Relaxed structures from a DFT study of TiCl4 adsorbed on hydroxylated α-Al2O3(0001), with 5.1 terminal OH and 5.1 bridging OH per nm²

They can include metastable forms and reference structures, such as a clean host or a free molecule. Learned potentials proposed many of the starting structures, and made any amorphous part.

A slab (Al56Cl4H28O98Ti), relaxed in r2SCAN+rVV10 with the first 56 atoms held:
187
Lattice="12.5758 0 0 -6.2879 10.891 0 0 0 33" pbc="T T F"
H 12.078 0.426 5.001
H 7.579 1.984 5.002
H 3.086 3.545 5.004
H -1.402 5.098 5.001
H 6.686 6.653 5.001
H 2.189 8.203 5
H -2.3 9.76 5
O 7.993 1.371 5.608
O 3.509 2.935 5.607
O -0.982 4.489 5.608
O 7.103 6.043 5.608
O 2.608 7.595 5.608
O -1.886 9.149 5.608
O 6.199 10.703 5.608
H 1.772 1.181 7.071
H 9.855 2.739 7.071
H 5.361 4.297 7.069
H 0.868 5.855 7.068
H -3.622 7.409 7.069
H 4.464 8.963 7.069
H -0.028 10.52 7.068
Al 7.934 1.521 7.303
Al 3.443 3.078 7.303
Al -1.048 4.633 7.303
Al 7.036 6.189 7.303
Al 2.545 7.744 7.303
Al -1.947 9.3 7.302
Al 6.138 10.855 7.303
O 1.209 1.086 7.858
O 9.293 2.642 7.858
O 4.803 4.198 7.859
O 0.311 5.755 7.858
O -4.18 7.31 7.858
O 3.904 8.866 7.857
O -0.588 10.422 7.856
O 10.981 0.625 8.012
O 3.784 1.529 8.037
O 6.489 2.181 8.012
O -0.707 3.085 8.038
O 1.997 3.737 8.011
O 7.378 4.64 8.038
O -2.493 5.293 8.012
O 2.887 6.196 8.038
O 5.591 6.848 8.012
O -1.605 7.752 8.038
O 1.1 8.405 8.012
O 6.479 9.307 8.038
O -3.392 9.96 8.012
O 1.988 10.864 8.038
Al 5.336 1.127 8.858
Al 0.845 2.683 8.858
Al 8.929 4.239 8.858
Al 4.438 5.795 8.858
Al -0.054 7.351 8.858
Al -4.545 8.906 8.858
Al 3.539 10.462 8.858
Al 2.732 0.52 9.204
Al 10.818 2.077 9.202
Al 6.323 3.634 9.199
Al 1.833 5.189 9.202
Al -2.657 6.744 9.204
Al 5.428 8.299 9.205
Al 0.935 9.855 9.201
O 4.303 0.078 10.099
O 6.743 0.547 10.123
O 9.609 0.964 10.136
O -0.186 1.635 10.099
O 2.254 2.104 10.128
O 5.113 2.519 10.139
O 7.897 3.192 10.089
O 10.341 3.661 10.125
O 0.625 4.075 10.14
O 3.404 4.748 10.097
O 5.844 5.217 10.125
O 8.71 5.633 10.141
O -1.084 6.304 10.097
O 1.357 6.774 10.13
O 4.218 7.19 10.142
O 7.001 7.857 10.103
O -3.135 8.326 10.133
O -0.274 8.744 10.143
O 2.509 9.414 10.098
O 4.951 9.882 10.13
O -4.765 10.297 10.144
Al 8.068 1.564 10.936
Al 12.562 0.003 10.956
Al 3.577 3.119 10.954
Al -0.913 4.673 10.953
Al 7.168 6.223 10.959
Al 2.68 7.784 10.957
Al -1.813 9.337 10.959
Al 5.399 1.031 11.457
Al 0.916 2.585 11.462
Al 8.999 4.15 11.461
Al 4.508 5.701 11.462
Al 0.015 7.254 11.464
Al -4.474 8.8 11.47
Al 3.61 10.367 11.46
O 8.353 0.071 12.261
O 11.223 0.486 12.288
O 1.087 0.954 12.322
O 3.863 1.623 12.277
O 6.727 2.046 12.273
O 9.173 2.521 12.301
O -0.621 3.182 12.278
O 2.238 3.599 12.288
O 4.676 4.068 12.315
O 7.447 4.739 12.256
O -2.244 5.151 12.285
O 0.195 5.623 12.316
O 2.971 6.299 12.276
O 5.831 6.711 12.291
O 8.278 7.17 12.334
O -1.522 7.845 12.284
O 1.343 8.273 12.293
O 3.783 8.742 12.331
O 6.562 9.4 12.287
O -3.152 9.818 12.299
O -0.717 10.293 12.318
Al 2.657 0.513 13.223
Al 10.743 2.082 13.207
Al 6.25 3.631 13.211
Al 1.764 5.185 13.217
Al -2.729 6.713 13.242
Al 5.356 8.286 13.227
Al 0.853 9.859 13.202
Al 8.124 1.484 13.516
Al 3.645 3.02 13.553
Al -0.837 4.583 13.555
Al 7.252 6.111 13.561
Al 2.752 7.693 13.56
Al -1.746 9.233 13.56
Al -6.231 10.797 13.557
O 9.672 1.081 14.329
O 6.994 0.418 14.391
O 2.494 1.966 14.411
O 5.197 2.608 14.365
O -1.977 3.53 14.423
O 0.714 4.17 14.378
O 6.077 5.079 14.404
O 8.79 5.639 14.364
O 1.599 6.637 14.403
O 4.3 7.283 14.382
O -2.896 8.174 14.417
O -0.183 8.846 14.374
O 5.187 9.75 14.425
O -4.68 10.388 14.383
O 7.752 3.088 14.526
O -0.314 1.494 14.565
O 3.283 4.615 14.567
O -1.197 6.174 14.56
O 6.884 7.711 14.578
O 2.402 9.284 14.611
O -2.097 10.831 14.592
Al 5.553 1.073 15.118
Al 1.042 2.621 15.118
Al 4.64 5.738 15.124
Al 0.156 7.299 15.115
Al -4.338 8.842 15.127
Al 3.74 10.444 15.082
Al 9.172 4.115 15.227
H 7.176 2.918 15.291
H 11.735 1.375 15.375
H 2.718 4.516 15.35
H -1.727 6.038 15.372
H 6.335 7.597 15.373
H 1.794 9.194 15.363
H -2.667 10.726 15.372
H 9.298 1.882 16.57
O 9.997 0.096 16.712
O 9.122 2.846 16.696
O 5.605 1.327 16.799
O 0.938 2.756 16.81
O 4.603 5.901 16.815
O 0.152 7.51 16.802
O -4.385 9.015 16.82
Cl -3.002 5.48 17.116
H 6.032 0.762 17.442
H 1.343 2.159 17.437
H 5.03 5.307 17.433
H 0.489 6.874 17.431
H -3.982 8.39 17.422
H 3.913 10.527 17.525
Ti 8.932 3.429 18.508
Cl 7.103 4.515 19.075
Cl 8.379 1.408 19.209
Cl -1.917 3.802 19.794

A slab (Al56Cl4H28O98Ti), relaxed in r2SCAN+rVV10 with the first 56 atoms held:
187
Lattice="12.5758 0 0 -6.2879 10.891 0 0 0 33" pbc="T T F"
H 12.078 0.426 5.001
H 7.579 1.984 5.002
H 3.086 3.545 5.004
H -1.402 5.098 5.001
H 6.686 6.653 5.001
H 2.189 8.203 5
H -2.3 9.76 5
O 7.993 1.371 5.608
O 3.509 2.935 5.607
O -0.982 4.489 5.608
O 7.103 6.043 5.608
O 2.608 7.595 5.608
O -1.886 9.149 5.608
O 6.199 10.703 5.608
H 1.772 1.181 7.071
H 9.855 2.739 7.071
H 5.361 4.297 7.069
H 0.868 5.855 7.068
H -3.622 7.409 7.069
H 4.464 8.963 7.069
H -0.028 10.52 7.068
Al 7.934 1.521 7.303
Al 3.443 3.078 7.303
Al -1.048 4.633 7.303
Al 7.036 6.189 7.303
Al 2.545 7.744 7.303
Al -1.947 9.3 7.302
Al 6.138 10.855 7.303
O 1.209 1.086 7.858
O 9.293 2.642 7.858
O 4.803 4.198 7.859
O 0.311 5.755 7.858
O -4.18 7.31 7.858
O 3.904 8.866 7.857
O -0.588 10.422 7.856
O 10.981 0.625 8.012
O 3.784 1.529 8.037
O 6.489 2.181 8.012
O -0.707 3.085 8.038
O 1.997 3.737 8.011
O 7.378 4.64 8.038
O -2.493 5.293 8.012
O 2.887 6.196 8.038
O 5.591 6.848 8.012
O -1.605 7.752 8.038
O 1.1 8.405 8.012
O 6.479 9.307 8.038
O -3.392 9.96 8.012
O 1.988 10.864 8.038
Al 5.336 1.127 8.858
Al 0.845 2.683 8.858
Al 8.929 4.239 8.858
Al 4.438 5.795 8.858
Al -0.054 7.351 8.858
Al -4.545 8.906 8.858
Al 3.539 10.462 8.858
Al 2.731 0.519 9.201
Al 10.817 2.076 9.204
Al 6.325 3.633 9.2
Al 1.832 5.189 9.201
Al -2.656 6.743 9.203
Al 5.427 8.301 9.204
Al 0.936 9.856 9.204
O 4.307 0.077 10.093
O 6.748 0.548 10.13
O 9.605 0.963 10.147
O -0.189 1.636 10.099
O 2.253 2.104 10.122
O 5.118 2.52 10.134
O 7.897 3.192 10.098
O 10.34 3.658 10.131
O 0.623 4.076 10.141
O 3.405 4.75 10.092
O 5.847 5.218 10.125
O 8.71 5.631 10.14
O -1.082 6.301 10.101
O 1.357 6.772 10.132
O 4.217 7.19 10.141
O 6.998 7.858 10.098
O -3.136 8.323 10.124
O -0.272 8.743 10.139
O 2.506 9.417 10.103
O 4.948 9.886 10.132
O -4.766 10.297 10.137
Al 3.578 3.119 10.938
Al -1.812 9.335 10.947
Al 12.562 0.004 10.959
Al 8.066 1.564 10.96
Al -0.913 4.671 10.961
Al 7.17 6.227 10.954
Al 2.679 7.787 10.959
Al 5.406 1.027 11.457
Al 0.915 2.585 11.463
Al 8.999 4.145 11.461
Al 4.506 5.704 11.458
Al 0.021 7.249 11.467
Al -4.479 8.807 11.459
Al 3.606 10.371 11.468
O 8.353 0.072 12.298
O 11.219 0.495 12.3
O 1.084 0.946 12.304
O 3.864 1.624 12.256
O 6.725 2.04 12.291
O 9.165 2.512 12.32
O -0.616 3.181 12.287
O 2.236 3.604 12.276
O 4.679 4.069 12.3
O 7.457 4.741 12.272
O -2.249 5.152 12.288
O 0.196 5.617 12.335
O 2.971 6.3 12.28
O 5.83 6.714 12.289
O 8.273 7.177 12.317
O -1.52 7.844 12.272
O 1.34 8.269 12.294
O 3.781 8.741 12.324
O 6.56 9.408 12.276
O -3.15 9.815 12.273
O -0.705 10.292 12.322
Al 2.654 0.506 13.197
Al 10.736 2.078 13.212
Al 6.244 3.633 13.206
Al 1.772 5.182 13.235
Al -2.729 6.73 13.216
Al 5.355 8.301 13.219
Al 0.858 9.851 13.236
Al 3.629 3.019 13.517
Al -1.744 9.234 13.541
Al 8.132 1.468 13.569
Al -0.825 4.567 13.571
Al 7.24 6.135 13.553
Al 2.75 7.694 13.559
Al -6.227 10.81 13.565
O 9.695 1.068 14.388
O 2.468 1.959 14.358
O 5.179 2.629 14.355
O -2 3.522 14.398
O 0.728 4.164 14.419
O 6.085 5.085 14.407
O 8.79 5.725 14.375
O 1.599 6.643 14.416
O 4.303 7.29 14.387
O -2.892 8.183 14.4
O -0.197 8.841 14.381
O 5.192 9.754 14.411
O -4.674 10.381 14.369
O 6.967 0.435 14.453
O 7.763 3.071 14.547
O 3.283 4.617 14.517
O -2.125 10.828 14.518
O -0.247 1.496 14.617
O -1.203 6.164 14.567
O 6.877 7.729 14.561
O 2.378 9.294 14.565
Al 5.482 1.081 15.091
Al 9.131 4.179 15.113
Al 4.631 5.733 15.108
Al 0.149 7.296 15.126
Al -4.333 8.841 15.115
Al 3.748 10.409 15.126
Al 1.096 2.649 15.226
H 7.208 2.997 15.339
H 2.781 4.487 15.341
H 6.312 7.64 15.346
H -2.674 10.734 15.315
H 11.705 1.417 15.357
H -1.756 6.068 15.361
H 1.846 9.181 15.371
O 5.023 1.315 16.728
H 3.153 2.482 16.652
O 2.251 2.86 16.711
O 8.996 4.29 16.805
O 4.441 5.799 16.795
O 0.052 7.455 16.813
O -4.395 9.005 16.807
O 3.649 10.535 16.817
Cl -0.39 3.044 17.133
H 9.474 3.73 17.415
H 4.793 5.191 17.445
H -3.993 8.397 17.427
H 4.071 9.947 17.441
H 5.267 0.818 17.507
H 0.432 6.856 17.457
Ti 1.625 3.217 18.541
Cl 3.754 3.294 19.168
Cl 0.982 5.194 19.258
Cl 0.94 1.607 19.839

A slab (Al56Cl4H28O98Ti), relaxed in r2SCAN+rVV10 with the first 56 atoms held:
187
Lattice="12.5758 0 0 -6.2879 10.891 0 0 0 33" pbc="T T F"
H 12.078 0.426 5.001
H 7.579 1.984 5.002
H 3.086 3.545 5.004
H -1.402 5.098 5.001
H 6.686 6.653 5.001
H 2.189 8.203 5
H -2.3 9.76 5
O 7.993 1.371 5.608
O 3.509 2.935 5.607
O -0.982 4.489 5.608
O 7.103 6.043 5.608
O 2.608 7.595 5.608
O -1.886 9.149 5.608
O 6.199 10.703 5.608
H 1.772 1.181 7.071
H 9.855 2.739 7.071
H 5.361 4.297 7.069
H 0.868 5.855 7.068
H -3.622 7.409 7.069
H 4.464 8.963 7.069
H -0.028 10.52 7.068
Al 7.934 1.521 7.303
Al 3.443 3.078 7.303
Al -1.048 4.633 7.303
Al 7.036 6.189 7.303
Al 2.545 7.744 7.303
Al -1.947 9.3 7.302
Al 6.138 10.855 7.303
O 1.209 1.086 7.858
O 9.293 2.642 7.858
O 4.803 4.198 7.859
O 0.311 5.755 7.858
O -4.18 7.31 7.858
O 3.904 8.866 7.857
O -0.588 10.422 7.856
O 10.981 0.625 8.012
O 3.784 1.529 8.037
O 6.489 2.181 8.012
O -0.707 3.085 8.038
O 1.997 3.737 8.011
O 7.378 4.64 8.038
O -2.493 5.293 8.012
O 2.887 6.196 8.038
O 5.591 6.848 8.012
O -1.605 7.752 8.038
O 1.1 8.405 8.012
O 6.479 9.307 8.038
O -3.392 9.96 8.012
O 1.988 10.864 8.038
Al 5.336 1.127 8.858
Al 0.845 2.683 8.858
Al 8.929 4.239 8.858
Al 4.438 5.795 8.858
Al -0.054 7.351 8.858
Al -4.545 8.906 8.858
Al 3.539 10.462 8.858
Al 2.731 0.521 9.203
Al 10.816 2.077 9.202
Al 6.325 3.633 9.203
Al 1.834 5.188 9.203
Al -2.657 6.744 9.202
Al 5.427 8.3 9.205
Al 0.936 9.855 9.202
O 4.303 0.081 10.095
O 6.744 0.548 10.122
O 9.608 0.963 10.136
O -0.188 1.637 10.096
O 2.254 2.107 10.129
O 5.113 2.522 10.141
O 7.898 3.191 10.094
O 10.34 3.66 10.127
O 0.625 4.075 10.143
O 3.406 4.75 10.102
O 5.848 5.22 10.134
O 8.711 5.633 10.137
O -1.082 6.301 10.096
O 1.36 6.769 10.132
O 4.218 7.186 10.15
O 6.997 7.857 10.101
O -3.138 8.329 10.127
O -0.271 8.744 10.136
O 2.511 9.411 10.1
O 4.948 9.881 10.13
O -4.768 10.299 10.14
Al 8.07 1.558 10.946
Al 12.559 0.009 10.953
Al 3.576 3.118 10.957
Al -0.914 4.671 10.958
Al 7.177 6.227 10.956
Al 2.679 7.782 10.962
Al -1.812 9.338 10.95
Al 5.4 1.03 11.458
Al 0.912 2.589 11.465
Al 9.002 4.14 11.458
Al 4.508 5.702 11.466
Al 0.018 7.253 11.46
Al -4.478 8.817 11.464
Al 3.61 10.36 11.464
O 8.357 0.066 12.264
O 11.217 0.485 12.283
O 1.082 0.959 12.312
O 3.863 1.626 12.279
O 6.729 2.041 12.272
O 9.173 2.511 12.313
O -0.627 3.185 12.283
O 2.238 3.604 12.297
O 4.68 4.073 12.327
O 7.465 4.743 12.266
O -2.252 5.154 12.285
O 0.188 5.623 12.324
O 2.975 6.292 12.301
O 5.828 6.717 12.317
O 8.271 7.182 12.316
O -1.521 7.853 12.259
O 1.345 8.264 12.285
O 3.783 8.727 12.34
O 6.553 9.402 12.278
O -3.152 9.829 12.287
O -0.713 10.293 12.308
Al 2.648 0.516 13.23
Al 10.741 2.07 13.227
Al 6.264 3.613 13.204
Al 1.749 5.184 13.23
Al -2.721 6.739 13.205
Al 5.354 8.301 13.24
Al 0.858 9.85 13.206
Al 8.137 1.456 13.54
Al -1.741 9.252 13.545
Al 6.327 10.802 13.546
Al 3.643 3.015 13.556
Al -0.848 4.575 13.564
Al 7.259 6.149 13.554
Al 2.743 7.689 13.572
O 6.978 0.409 14.386
O 9.681 1.058 14.364
O 2.489 1.973 14.413
O 5.196 2.614 14.368
O -2.007 3.531 14.423
O 0.705 4.167 14.393
O 6.125 5.068 14.388
O 8.8 5.726 14.374
O 1.583 6.642 14.419
O 4.297 7.267 14.438
O -2.892 8.182 14.373
O -0.19 8.84 14.352
O 5.177 9.75 14.417
O -4.704 10.4 14.355
O -0.333 1.506 14.534
O 7.764 3.043 14.533
O 3.283 4.611 14.596
O -1.21 6.174 14.551
O 6.906 7.742 14.626
O 2.383 9.282 14.57
O -2.109 10.822 14.597
Al 5.54 1.069 15.119
Al 1.034 2.609 15.124
Al 9.107 4.173 15.111
Al 4.668 5.686 15.054
Al 0.131 7.309 15.123
Al -4.295 8.887 15.118
Al 3.731 10.418 15.132
H 7.24 2.912 15.342
H -1.778 6.095 15.335
H 1.808 9.207 15.35
H 11.729 1.402 15.354
H 2.72 4.545 15.393
H 6.324 7.689 15.41
H -2.622 10.648 15.412
O -4.002 9.298 16.747
O 5.573 1.294 16.803
O 0.832 2.621 16.809
O 8.85 4.299 16.792
O 5.011 5.514 16.793
O -0.065 7.524 16.797
O 3.592 10.621 16.811
H 5.92 5.222 16.95
H 5.978 0.69 17.425
H 1.296 2.058 17.427
H -3.539 8.734 17.367
H 9.207 3.707 17.452
Cl 2.338 5.541 17.549
H 0.379 7 17.465
H 4.003 10.06 17.47
Cl 5.629 8.167 17.688
Ti 4.204 6.535 18.398
Cl 3.012 7.955 19.604
Cl 5.195 5.302 19.886

A slab (Al56Cl4H28O98Ti), relaxed in r2SCAN+rVV10 with the first 56 atoms held:
187
Lattice="12.5758 0 0 -6.2879 10.891 0 0 0 33" pbc="T T F"
H 12.078 0.426 5.001
H 7.579 1.984 5.002
H 3.086 3.545 5.004
H -1.402 5.098 5.001
H 6.686 6.653 5.001
H 2.189 8.203 5
H -2.3 9.76 5
O 7.993 1.371 5.608
O 3.509 2.935 5.607
O -0.982 4.489 5.608
O 7.103 6.043 5.608
O 2.608 7.595 5.608
O -1.886 9.149 5.608
O 6.199 10.703 5.608
H 1.772 1.181 7.071
H 9.855 2.739 7.071
H 5.361 4.297 7.069
H 0.868 5.855 7.068
H -3.622 7.409 7.069
H 4.464 8.963 7.069
H -0.028 10.52 7.068
Al 7.934 1.521 7.303
Al 3.443 3.078 7.303
Al -1.048 4.633 7.303
Al 7.036 6.189 7.303
Al 2.545 7.744 7.303
Al -1.947 9.3 7.302
Al 6.138 10.855 7.303
O 1.209 1.086 7.858
O 9.293 2.642 7.858
O 4.803 4.198 7.859
O 0.311 5.755 7.858
O -4.18 7.31 7.858
O 3.904 8.866 7.857
O -0.588 10.422 7.856
O 10.981 0.625 8.012
O 3.784 1.529 8.037
O 6.489 2.181 8.012
O -0.707 3.085 8.038
O 1.997 3.737 8.011
O 7.378 4.64 8.038
O -2.493 5.293 8.012
O 2.887 6.196 8.038
O 5.591 6.848 8.012
O -1.605 7.752 8.038
O 1.1 8.405 8.012
O 6.479 9.307 8.038
O -3.392 9.96 8.012
O 1.988 10.864 8.038
Al 5.336 1.127 8.858
Al 0.845 2.683 8.858
Al 8.929 4.239 8.858
Al 4.438 5.795 8.858
Al -0.054 7.351 8.858
Al -4.545 8.906 8.858
Al 3.539 10.462 8.858
Al 2.733 0.52 9.204
Al 10.817 2.075 9.202
Al 6.324 3.632 9.202
Al 1.835 5.189 9.202
Al -2.659 6.745 9.201
Al 5.427 8.3 9.203
Al 0.936 9.856 9.204
O 4.307 0.077 10.103
O 6.744 0.546 10.131
O 9.606 0.963 10.141
O -0.186 1.635 10.096
O 2.255 2.104 10.127
O 5.116 2.518 10.14
O 7.896 3.191 10.096
O 10.337 3.659 10.123
O 0.624 4.077 10.138
O 3.405 4.747 10.097
O 5.847 5.216 10.127
O 8.708 5.632 10.138
O -1.085 6.306 10.095
O 1.357 6.776 10.131
O 4.218 7.188 10.14
O 7.001 7.859 10.096
O -3.133 8.327 10.131
O -0.273 8.743 10.146
O 2.507 9.414 10.1
O 4.948 9.884 10.128
O -4.763 10.3 10.14
Al -0.916 4.674 10.942
Al 12.561 0.003 10.954
Al 8.068 1.56 10.955
Al 3.579 3.116 10.954
Al 7.17 6.228 10.954
Al 2.683 7.785 10.959
Al -1.812 9.337 10.962
Al 5.406 1.024 11.468
Al 0.914 2.586 11.459
Al 8.994 4.141 11.458
Al 4.508 5.699 11.461
Al 0.018 7.258 11.461
Al -4.474 8.812 11.461
Al 3.608 10.369 11.464
O 8.353 0.067 12.278
O 11.224 0.492 12.288
O 1.087 0.959 12.319
O 3.865 1.623 12.277
O 6.727 2.042 12.289
O 9.165 2.513 12.312
O -0.627 3.178 12.268
O 2.237 3.599 12.285
O 4.677 4.068 12.316
O 7.457 4.738 12.274
O -2.255 5.154 12.274
O 0.189 5.628 12.314
O 2.97 6.298 12.276
O 5.833 6.712 12.285
O 8.272 7.18 12.318
O -1.518 7.851 12.284
O 1.337 8.27 12.308
O 3.782 8.736 12.316
O 6.564 9.408 12.268
O -3.147 9.822 12.292
O -0.706 10.283 12.342
Al 2.657 0.515 13.22
Al 10.733 2.07 13.216
Al 6.247 3.627 13.22
Al 1.764 5.181 13.211
Al -2.737 6.736 13.211
Al 5.359 8.295 13.213
Al 0.868 9.848 13.244
Al -0.854 4.57 13.528
Al 8.13 1.464 13.551
Al 3.645 3.019 13.553
Al 7.238 6.131 13.556
Al 2.762 7.701 13.56
Al -1.744 9.242 13.569
Al -6.229 10.805 13.554
O 6.979 0.409 14.413
O 9.682 1.062 14.356
O 2.485 1.971 14.406
O 5.194 2.613 14.369
O -2 3.524 14.393
O 0.692 4.185 14.361
O 6.084 5.079 14.406
O 8.79 5.718 14.371
O 1.613 6.638 14.407
O 4.308 7.279 14.375
O -2.898 8.187 14.413
O -0.197 8.81 14.43
O 5.194 9.741 14.385
O -4.679 10.39 14.367
O -1.235 6.167 14.528
O -0.301 1.494 14.606
O 7.769 3.055 14.571
O 3.277 4.608 14.564
O 6.879 7.724 14.566
O 2.407 9.294 14.594
O -2.103 10.834 14.585
Al 5.539 1.079 15.132
Al 1.046 2.648 15.117
Al 9.133 4.173 15.117
Al 4.638 5.733 15.121
Al 0.147 7.237 15.081
Al -4.343 8.852 15.124
Al 3.774 10.43 15.115
H -1.803 6.059 15.311
H 11.727 1.348 15.4
H 7.214 2.95 15.363
H 2.749 4.48 15.371
H 6.317 7.625 15.352
H 1.855 9.201 15.4
H -2.67 10.735 15.37
O 5.491 1.302 16.816
O 1.059 2.998 16.785
O 9.11 4.355 16.805
O 4.546 5.891 16.808
O 0.105 6.761 16.795
O -4.412 9.052 16.807
O 3.953 10.787 16.769
H 0.311 5.822 16.926
H 5.907 0.707 17.44
H 9.487 3.741 17.434
H 4.921 5.289 17.45
Cl 0.993 9.386 17.436
H 4.311 10.191 17.426
H 1.422 2.45 17.479
H -3.971 8.497 17.45
Cl -2.106 7.446 18.732
Ti 0.089 7.678 18.685
Cl 1.149 5.867 19.361
Cl 0.32 8.849 20.54
